Relaxed structures: Si0.6875Ge0.1875Sn0.125/Si0.25Ge0.75 on Si0.25Ge0.75(001)

Each layer is strained to the substrate's lattice, and an alloy is one quasirandom cell.

A superlattice of the two layers (Ge46Si44Sn6), relaxed in r2SCAN:
96
Lattice="7.9139 0 0 0 7.9139 0 0 0 33.5865" pbc="T T T"
Si 7.793 3.983 0.587
Si 4.078 3.92 0.68
Ge 0.01 7.869 0.739
Si 3.954 0.023 0.776
Sn 1.93 3.966 2.072
Si 5.986 3.961 2.059
Si 1.985 7.882 2.146
Si 5.935 7.897 2.087
Si 6.074 1.967 3.356
Si 5.935 5.935 3.429
Si 1.822 1.867 3.507
Si 1.993 6.018 3.591
Sn 3.994 2.048 4.797
Si 4.012 5.879 4.813
Si 7.852 1.932 4.91
Ge 7.868 5.972 4.91
Si 7.815 3.93 6.206
Si 4.073 4.08 6.272
Si 7.851 0.02 6.355
Sn 4.002 7.817 6.437
Sn 1.974 3.976 7.689
Ge 5.96 3.979 7.738
Ge 1.837 7.908 7.83
Si 6.071 7.912 7.868
Si 5.959 1.968 9.149
Si 5.979 5.962 9.165
Ge 1.966 1.935 9.279
Ge 1.947 5.989 9.298
Si 4.029 1.946 10.547
Si 4.028 5.974 10.549
Si 7.85 2 10.577
Si 7.851 5.917 10.574
Si 4.09 3.956 11.82
Si 3.994 0.007 11.949
Si 7.788 3.976 11.864
Ge 7.88 7.893 11.938
Sn 1.986 3.971 13.276
Si 5.936 3.979 13.285
Si 1.992 7.898 13.279
Si 5.921 7.906 13.328
Si 6.029 1.989 14.585
Si 1.87 1.851 14.679
Si 5.902 5.941 14.669
Si 2.017 6.059 14.749
Si 7.88 1.952 16.035
Ge 7.898 5.965 16.045
Sn 3.978 1.966 16.086
Si 3.975 5.968 16.076
Ge 0 3.93 17.419
Ge 7.872 0.031 17.488
Ge 3.953 4.087 17.534
Ge 3.995 7.801 17.586
Ge 1.947 3.97 18.899
Ge 5.964 4 18.911
Ge 1.956 7.907 18.909
Ge 5.957 7.875 19.002
Ge 2 1.986 20.331
Ge 5.912 2.007 20.344
Ge 1.932 5.933 20.328
Si 5.974 5.91 20.354
Si 3.955 2.015 21.728
Ge 3.973 5.896 21.684
Ge -0.001 1.989 21.762
Ge 7.891 5.925 21.776
Ge 3.965 0.015 23.065
Si 3.934 3.941 23.095
Si 0.018 3.959 23.144
Si 7.903 7.91 23.116
Si 1.985 3.957 24.448
Ge 5.923 3.98 24.478
Ge 1.96 7.908 24.469
Ge 5.951 7.886 24.502
Ge 1.972 2.012 25.852
Ge 5.938 1.982 25.884
Ge 2.002 5.896 25.865
Si 5.91 5.926 25.894
Si 3.973 5.923 27.243
Ge 0.004 1.991 27.298
Ge 3.949 1.983 27.272
Ge 7.893 5.915 27.265
Ge 3.943 7.876 28.633
Ge 3.967 3.986 28.661
Ge 7.902 3.96 28.733
Ge 0.01 7.902 28.688
Ge 2.006 3.956 30.106
Ge 5.906 3.975 30.145
Ge 2 7.904 30.106
Ge 5.911 7.882 30.064
Ge 5.89 1.932 31.511
Ge 2.025 1.975 31.543
Ge 2.007 5.927 31.526
Si 5.905 5.966 31.481
Ge 7.866 5.938 32.831
Ge 7.897 1.962 32.903
Si 3.977 1.95 32.961
Ge 4.005 5.953 32.955
